Relaxed surfaces of VNb11HB23 (P1)

Miller indices refer to the conventional cell with roughly a = 5.4 Å, b = 5.4 Å, c = 13.1 Å, alpha = 90.1°, beta = 89.9°, gamma = 120.0°. A slab's termination, or an adsorbate's site, needn't be the most stable one. Unless it was free, the lattice is the bulk crystal's, which may come from another functional.

A (11-4) slab (115 B, 5 H, 55 Nb and 5 V atoms), relaxed in r2SCAN with the first 59 atoms held:
180
Lattice="9.3122 0 0 0.0381 16.933 0 0 0 23.8679" pbc="T T F"
B 0.012 2.379 10.224
B 3.13 2.39 10.248
B 6.207 2.395 10.244
B 1.569 6.653 10.213
B 4.672 6.654 10.213
B 7.775 6.656 10.21
B 3.125 10.942 10.165
B 6.23 10.915 10.186
B 9.335 10.917 10.189
B 4.673 15.149 10.165
B 1.567 15.162 10.186
B 1.53 16.281 11.543
B 0.022 3.517 11.643
B 3.13 3.514 11.63
B 6.207 3.521 11.618
B 1.573 7.793 11.593
B 4.677 7.791 11.593
B 7.78 7.793 11.596
B 0.032 12.065 11.556
B 3.128 12.071 11.566
B 6.228 12.066 11.557
B 4.726 16.282 11.563
B 7.794 16.301 11.594
H 3.675 0.183 11.778
Nb 1.567 1.714 11.937
V 4.653 1.737 11.949
Nb 0.016 5.951 11.945
Nb 1.575 10.207 11.928
Nb 4.679 10.207 11.928
Nb 7.783 10.21 11.93
Nb 3.128 14.46 11.908
Nb 6.25 14.465 11.9
Nb 9.343 14.459 11.925
Nb 7.752 1.729 11.952
Nb 3.125 5.947 11.958
Nb 6.226 5.944 11.956
B 7.785 12.649 12.242
B 9.334 16.855 12.241
B 1.556 4.102 12.321
B 4.672 4.086 12.301
B 7.79 4.097 12.325
B 0.02 8.361 12.29
B 3.124 8.363 12.286
B 6.23 8.36 12.29
B 1.578 12.622 12.262
B 4.683 12.624 12.265
B 6.228 16.869 12.263
B 0.037 1.056 13.639
B 6.152 1.055 13.62
B 1.577 13.773 13.634
B 4.693 13.772 13.632
B 7.789 13.778 13.643
B 3.104 1.075 13.67
B 1.555 5.228 13.694
B 4.683 5.224 13.72
B 7.79 5.221 13.707
B 0.026 9.498 13.669
B 3.128 9.5 13.673
B 6.234 9.5 13.67
H 4.057 13.876 6.815
B 3.128 0.068 7.54
B 6.2 0.078 7.507
B 1.564 4.335 7.5
B 4.669 4.333 7.498
B 7.772 4.34 7.505
B 3.116 8.595 7.485
B 6.217 8.587 7.473
B 9.319 8.584 7.48
B 1.528 12.745 7.478
B 4.646 12.938 7.462
B 7.764 12.859 7.478
B 0.021 0.091 7.576
B 7.762 0.712 7.755
B 4.672 9.212 7.841
B 7.764 9.204 7.83
Nb 3.105 11.041 7.834
Nb 6.223 11.058 7.843
B 9.34 13.429 7.837
B 1.574 0.694 7.919
B 4.665 0.655 7.92
Nb 0.006 2.519 7.899
Nb 3.119 2.527 7.91
Nb 6.225 2.511 7.905
B 0.013 4.945 7.862
B 3.116 4.946 7.853
B 6.22 4.944 7.863
Nb 1.564 6.769 7.882
Nb 4.666 6.773 7.88
Nb 7.773 6.772 7.88
B 1.558 9.208 7.857
Nb 9.307 11.029 7.857
Nb 1.608 15.225 7.863
Nb 7.798 15.247 7.9
B 6.227 13.471 7.964
V 4.709 15.255 7.972
B 1.545 1.791 9.536
B 0.017 6.065 9.516
B 3.118 6.06 9.52
B 6.222 6.063 9.513
B 1.567 10.324 9.479
B 4.675 10.334 9.468
B 7.771 10.335 9.488
B 0.054 14.556 9.474
B 3.141 14.59 9.475
B 6.206 14.554 9.473
B 4.674 1.807 9.56
B 7.782 1.803 9.562
H 7.91 15.922 9.641
Nb 1.582 12.75 9.829
Nb 4.674 12.753 9.823
Nb 7.78 12.766 9.842
V 0.008 0.009 9.923
Nb 3.095 0.025 9.888
Nb 6.23 0.013 9.893
Nb 1.578 4.23 9.896
Nb 4.665 4.242 9.889
Nb 7.77 4.232 9.897
Nb 3.121 8.497 9.87
Nb 6.225 8.495 9.872
Nb 9.326 8.501 9.874
V 0.073 3.493 13.927
H 8.363 1.925 13.968
Nb 6.199 3.436 13.994
Nb 1.577 7.656 14.008
Nb 4.677 7.665 14.002
Nb 7.784 7.655 14.006
Nb 3.131 11.918 13.993
Nb 6.238 11.917 13.992
Nb 9.334 11.919 13.989
Nb 1.602 16.167 13.959
Nb 4.681 16.154 13.976
Nb 7.776 16.163 13.966
Nb 3.095 3.435 14.089
B 1.545 1.65 14.334
B 4.639 1.649 14.337
B 0.031 14.346 14.35
B 6.233 14.347 14.349
B 3.132 14.36 14.324
B 0.024 5.814 14.386
B 3.141 5.817 14.428
B 6.218 5.838 14.404
B 1.578 10.086 14.372
B 4.682 10.089 14.369
B 7.785 10.092 14.369
B 1.451 2.758 15.713
B 4.71 2.812 15.819
V 4.744 5.232 15.884
B 6.227 15.462 15.933
B 9.339 15.46 15.945
Nb 3.09 0.89 15.968
Nb 6.214 0.945 15.976
Nb 9.278 0.931 15.967
Nb 7.773 5.122 16.019
Nb 1.531 5.163 15.98
B 6.229 6.938 16.014
Nb 0.023 9.371 16.004
Nb 3.132 9.364 16.002
Nb 6.235 9.366 16.001
B 1.578 11.199 16.01
B 4.682 11.198 16.015
B 7.785 11.197 16.023
Nb 1.584 13.627 15.976
Nb 4.672 13.627 15.977
Nb 7.787 13.622 15.979
B 3.126 15.468 15.99
B 0.028 6.946 16.061
B 3.145 6.901 16.057
H 3.744 3.712 16.195
B 7.736 2.75 16.307
B 9.302 3.337 16.293
B 7.78 16.084 16.33
B 6.2 3.376 16.377
B 4.685 7.526 16.392
B 7.782 7.55 16.407
B 1.591 7.555 16.411
B 0.026 11.808 16.386
B 3.13 11.809 16.382
B 6.233 11.808 16.386
B 1.564 16.075 16.371
B 4.688 16.068 16.374

A (2-14) slab (115 B, 5 H, 55 Nb and 5 V atoms), relaxed in r2SCAN with the first 59 atoms held:
180
Lattice="9.3048 0 0 -0.0186 16.9278 0 0 0 23.8593" pbc="T T F"
B 7.767 1.648 10.184
B 1.542 1.658 10.191
B 3.106 5.804 10.231
B 6.179 5.805 10.233
B 9.296 5.784 10.218
B 1.541 10.065 10.205
B 4.641 10.069 10.203
B 7.742 10.064 10.205
B 3.085 14.33 10.184
B 6.189 14.328 10.182
B -0.015 14.357 10.162
B 7.725 2.756 11.548
B 1.571 2.761 11.562
B 4.656 2.822 11.608
H 8.833 3.486 11.636
B 3.096 6.914 11.617
B 6.185 6.92 11.616
B 9.295 6.947 11.628
B 1.538 11.204 11.589
B 4.637 11.206 11.588
B 7.737 11.205 11.589
B -0.016 15.486 11.562
B 3.077 15.48 11.555
B 6.193 15.478 11.557
Nb 0.007 0.936 11.913
Nb 3.101 0.953 11.916
Nb 6.191 0.951 11.899
Nb 1.53 5.134 11.939
V 4.66 5.145 11.935
Nb 7.762 5.142 11.945
Nb 3.091 9.353 11.944
Nb 6.191 9.355 11.947
Nb 9.291 9.366 11.943
Nb 1.534 13.621 11.926
Nb 4.636 13.622 11.926
Nb 7.741 13.621 11.924
B 4.635 16.064 12.241
B 3.113 3.356 12.263
B 6.192 3.365 12.27
B 1.524 7.513 12.312
B 4.641 7.492 12.297
B 7.756 7.511 12.31
B -0.014 11.776 12.282
B 3.088 11.771 12.284
B 6.191 11.772 12.284
B 1.535 16.036 12.261
B 7.735 16.038 12.262
B 1.557 0.258 13.635
B 4.652 0.265 13.641
B 7.746 0.259 13.633
B 3.07 4.464 13.627
B 6.221 4.469 13.641
B 0.001 4.529 13.687
B 1.531 8.628 13.695
B 7.746 8.622 13.696
B 4.641 8.655 13.706
B 3.083 12.913 13.668
B 6.188 12.912 13.668
B 9.288 12.913 13.666
H 8.344 0.165 6.688
B 7.7 16.268 7.426
B 3.094 3.474 7.518
B 6.189 3.475 7.516
B 1.542 7.749 7.49
B 4.643 7.748 7.49
B 7.744 7.748 7.489
B -0.009 12.014 7.479
B 3.096 11.998 7.472
B 6.197 12.001 7.467
B 1.595 16.185 7.476
B 4.637 16.299 7.488
B 9.294 3.519 7.572
B -0.01 8.362 7.847
B 1.549 12.625 7.85
B 4.648 12.615 7.817
B 7.741 12.626 7.847
Nb 0.004 14.454 7.829
Nb 6.181 14.461 7.838
Nb 1.537 1.732 7.86
Nb 7.747 1.738 7.858
B 1.541 4.115 7.891
B 4.641 4.056 7.916
B 7.74 4.107 7.906
Nb 3.092 5.926 7.894
Nb 6.19 5.922 7.896
Nb 9.294 5.95 7.894
B 3.092 8.356 7.85
B 6.194 8.356 7.853
Nb 1.54 10.185 7.874
Nb 4.643 10.186 7.871
Nb 7.75 10.187 7.873
Nb 3.109 14.453 7.854
B 3.097 16.879 7.883
V 4.667 1.699 7.97
B 6.15 16.881 7.967
B 3.091 1.032 9.45
B 6.199 1.047 9.477
B 0.005 1.12 9.494
B 1.538 5.2 9.531
B 7.745 5.197 9.534
B -0.01 9.473 9.512
B 3.089 9.476 9.507
B 6.193 9.475 9.503
B 1.541 13.739 9.475
B 4.644 13.743 9.485
B 7.74 13.747 9.465
H 4.214 1.797 9.649
B 4.643 5.226 9.562
Nb 1.534 16.166 9.826
Nb 7.741 16.177 9.809
V 0.008 3.437 9.896
Nb 3.105 3.432 9.885
Nb 6.171 3.424 9.882
Nb 1.539 7.643 9.884
Nb 7.743 7.645 9.882
Nb 4.642 7.655 9.881
Nb -0.014 11.912 9.864
Nb 3.092 11.912 9.867
Nb 6.19 11.908 9.865
Nb 4.649 16.148 9.852
Nb 4.66 2.648 13.978
Nb 1.537 2.66 13.967
Nb 7.757 2.656 13.974
V 0.028 6.842 14.009
Nb 3.069 6.873 13.976
Nb 6.211 6.857 13.985
Nb 1.532 11.066 14.005
Nb 4.634 11.076 13.995
Nb 7.74 11.064 14.006
Nb 3.089 15.333 13.986
Nb 6.18 15.332 13.989
Nb 9.285 15.332 13.99
B 6.204 0.836 14.349
B 9.3 0.845 14.323
B 1.529 5.083 14.348
B 3.096 0.835 14.35
H 4.169 4.598 14.426
B 7.777 5.102 14.372
B 6.174 9.246 14.405
B 9.288 9.176 14.4
B 3.095 9.251 14.405
B 1.533 13.499 14.368
B 4.635 13.506 14.364
B 7.735 13.499 14.366
B 1.585 6.193 15.731
B 7.643 6.189 15.867
V 4.629 8.557 15.916
Nb 1.538 0.118 15.975
Nb 4.647 0.108 15.981
Nb 7.758 0.118 15.976
B 3.089 1.946 15.95
B 6.199 1.949 15.95
B 9.296 1.958 15.992
Nb 9.294 4.316 15.987
Nb 3.098 4.367 15.979
Nb 6.152 4.371 15.968
Nb 1.562 8.588 15.986
Nb 7.688 8.583 15.998
B 3.093 10.335 15.999
B 6.162 10.346 16.001
Nb 3.09 12.782 15.998
Nb 6.176 12.781 15.998
Nb 9.286 12.786 16.002
B 1.531 14.614 16.007
B 4.632 14.613 16.026
B 7.733 14.614 16.006
B 9.285 10.354 16.139
B 4.6 6.241 16.166
B 1.548 2.556 16.38
B 4.643 2.555 16.358
B 7.734 2.562 16.379
B 3.05 6.808 16.357
B 6.128 6.809 16.362
H 8.616 6.857 16.402
B 4.628 10.938 16.387
B 1.538 10.973 16.409
B 7.721 10.967 16.406
B 3.081 15.221 16.384
B 6.184 15.221 16.383
B 9.284 15.223 16.381

A (-214) slab (115 B, 5 H, 55 Nb and 5 V atoms), relaxed in r2SCAN with the first 59 atoms held:
180
Lattice="9.3048 0 0 -0.0002 16.9489 0 0 0 23.881" pbc="T T F"
B 1.538 5.241 10.188
B 7.77 5.242 10.186
B 4.655 5.252 10.164
B 0.005 9.514 10.213
B 3.106 9.511 10.208
B 6.209 9.511 10.209
B 1.558 13.777 10.236
B 7.758 13.776 10.238
B 3.122 1.066 10.252
B 6.201 1.061 10.262
H 8.843 1.706 10.258
B 4.658 13.802 10.26
B 1.544 4.099 11.549
B 7.76 4.096 11.543
B 4.654 4.093 11.577
B 0.001 8.374 11.596
B 3.101 8.373 11.595
B 6.207 8.373 11.594
B 1.561 12.65 11.629
B 4.657 12.646 11.638
B 7.75 12.652 11.63
B 3.079 16.89 11.602
B 6.23 16.878 11.61
B 0.01 16.844 11.678
Nb 1.539 1.727 11.934
V 4.67 1.733 11.944
Nb 7.771 1.723 11.943
Nb 0 5.961 11.935
Nb 3.105 5.957 11.922
Nb 6.205 5.954 11.925
Nb 1.552 10.219 11.955
Nb 4.654 10.218 11.955
Nb 7.759 10.22 11.954
Nb 0.011 14.47 11.963
Nb 3.105 14.471 11.979
Nb 6.195 14.487 11.975
B 0 3.541 12.241
B 3.115 3.531 12.262
B 6.188 3.53 12.264
B 1.554 7.8 12.285
B 4.655 7.803 12.289
B 7.756 7.8 12.285
B 0.004 12.091 12.336
B 3.104 12.065 12.314
B 6.208 12.066 12.312
B 1.546 16.299 12.338
B 7.772 16.304 12.328
H 4.188 16.944 12.335
B 3.105 2.386 13.619
B 6.194 2.388 13.625
B 0 2.382 13.654
B 1.552 6.662 13.67
B 4.651 6.664 13.672
B 7.751 6.662 13.672
B 0.002 10.935 13.714
B 3.095 10.941 13.707
B 6.211 10.939 13.706
B 1.576 15.167 13.686
B 7.729 15.18 13.678
H 4.264 3.439 7.007
B 3.101 3.456 7.521
B 4.657 7.533 7.499
B 1.565 7.573 7.484
B 7.745 7.577 7.482
B 0.005 11.829 7.502
B 3.105 11.825 7.5
B 6.21 11.825 7.502
B 1.566 16.087 7.519
B 4.662 16.095 7.533
B 7.757 16.09 7.523
B 0.017 3.356 7.599
B 6.226 3.47 7.551
B 0.001 6.977 7.793
Nb 3.105 0.925 7.906
Nb 6.217 0.929 7.907
Nb 0.023 0.952 7.899
B 1.595 2.761 7.864
B 7.745 2.77 7.891
V 4.669 5.145 7.946
Nb 1.545 5.164 7.884
Nb 7.769 5.151 7.88
B 3.12 6.938 7.886
B 6.192 6.936 7.892
Nb 0.003 9.39 7.879
Nb 3.112 9.387 7.882
Nb 6.202 9.385 7.881
B 1.555 11.217 7.866
B 4.657 11.215 7.851
B 7.759 11.217 7.869
Nb 1.557 13.65 7.904
Nb 4.658 13.635 7.909
Nb 7.761 13.649 7.904
B 3.113 15.476 7.902
B 6.208 15.475 7.894
B 0.008 15.499 7.952
B 4.664 1.608 9.544
B 1.567 1.662 9.509
B 7.742 1.67 9.504
B 0.004 5.817 9.507
B 3.116 5.843 9.473
B 6.198 5.843 9.472
B 1.558 10.103 9.513
B 4.657 10.109 9.518
B 7.756 10.104 9.515
B 3.1 14.375 9.545
B 6.218 14.375 9.543
B 0.006 14.364 9.558
Nb 3.107 3.447 9.867
Nb 6.199 3.446 9.856
V 0.013 3.477 9.921
Nb 1.55 7.667 9.875
Nb 4.656 7.685 9.882
Nb 7.761 7.667 9.875
Nb 0.003 11.928 9.898
Nb 3.114 11.934 9.891
Nb 6.199 11.935 9.893
Nb 1.546 16.209 9.904
Nb 4.664 16.172 9.899
Nb 7.759 16.191 9.908
B 4.652 15.147 13.745
V 0.004 0.029 13.964
Nb 3.117 0.029 13.979
Nb 6.191 0.03 13.97
Nb 1.549 4.239 13.985
Nb 7.751 4.242 13.986
Nb 4.652 4.25 13.994
Nb 0.001 8.502 14.009
Nb 3.103 8.502 14.012
Nb 6.203 8.502 14.014
Nb 7.725 12.742 14.008
Nb 1.576 12.754 14.014
Nb 4.661 12.771 14.139
B 1.538 1.807 14.346
B 4.648 1.82 14.312
B 7.759 1.804 14.348
B 3.1 6.073 14.368
B 6.201 6.073 14.369
B 9.303 6.071 14.368
B 1.55 10.326 14.403
B 7.756 10.324 14.406
B 4.652 10.357 14.426
B 3.128 14.578 14.44
B 6.181 14.587 14.427
H 8.887 15.238 14.498
B 6.246 13.441 15.8
B 1.544 0.716 15.948
B 4.642 0.679 15.946
B 7.73 0.71 15.913
V 4.601 15.348 15.92
Nb 3.098 2.526 15.967
Nb 6.19 2.53 15.968
Nb 9.3 2.544 15.977
B 3.097 4.955 16.01
B 6.2 4.956 16.02
B 9.3 4.959 16.023
Nb 1.543 6.78 16.002
Nb 4.651 6.779 16.005
Nb 7.756 6.782 16.003
Nb 3.041 10.989 16.009
Nb 6.256 10.993 16.006
B 3.122 13.52 15.968
Nb 1.486 15.29 15.972
Nb 7.749 15.266 16.017
B 1.546 9.206 16.062
B 4.651 9.231 16.103
B 7.757 9.205 16.069
Nb 0.005 11.063 16.057
B 9.288 0.126 16.292
B 9.304 13.448 16.307
B 3.091 0.085 16.352
B 6.179 0.076 16.358
B 1.547 4.346 16.38
B 4.648 4.348 16.384
B 7.749 4.343 16.382
B 3.101 8.591 16.416
B 6.202 8.592 16.42
B 9.303 8.588 16.413
B 1.58 12.871 16.421
B 7.723 12.868 16.417
H 3.917 14.019 16.897

A (001) slab (23 B, 1 H, 11 Nb and 1 V atoms), relaxed in r2SCAN with the first 18 atoms held:
36
Lattice="5.3722 0 0 2.6819 4.6595 0 0 0 26.2479" pbc="T T F"
B 1.774 0.009 10.57
B 3.59 0.006 10.585
B 4.479 1.544 10.583
B 6.251 1.544 10.586
B 3.564 3.126 10.579
B 7.152 3.124 10.564
Nb 2.677 1.563 12.241
Nb 5.363 3.112 12.24
Nb 5.365 0.002 12.252
B 1.784 0.006 13.897
B 3.574 0.005 13.894
B 4.467 1.558 13.899
B 6.261 1.559 13.895
B 3.573 3.111 13.899
B 7.151 3.11 13.898
Nb 5.364 0.003 15.551
Nb 2.679 1.56 15.552
Nb 5.361 3.11 15.551
H 2.101 3.034 6.135
B 6.816 3.066 7.126
B 6.174 4.651 7.434
B 4.502 1.31 7.55
B 6.184 1.413 7.47
B 1.719 0.046 7.602
Nb 5.338 3.068 8.891
Nb 2.708 1.547 9.011
V 0.041 0.03 9.161
B 1.784 0.004 17.233
B 3.573 0.005 17.229
B 4.469 1.559 17.231
B 6.258 1.558 17.231
B 3.571 3.111 17.228
B 7.152 3.111 17.229
Nb 5.363 0.004 18.717
Nb 2.677 1.559 18.715
Nb 5.363 3.112 18.713
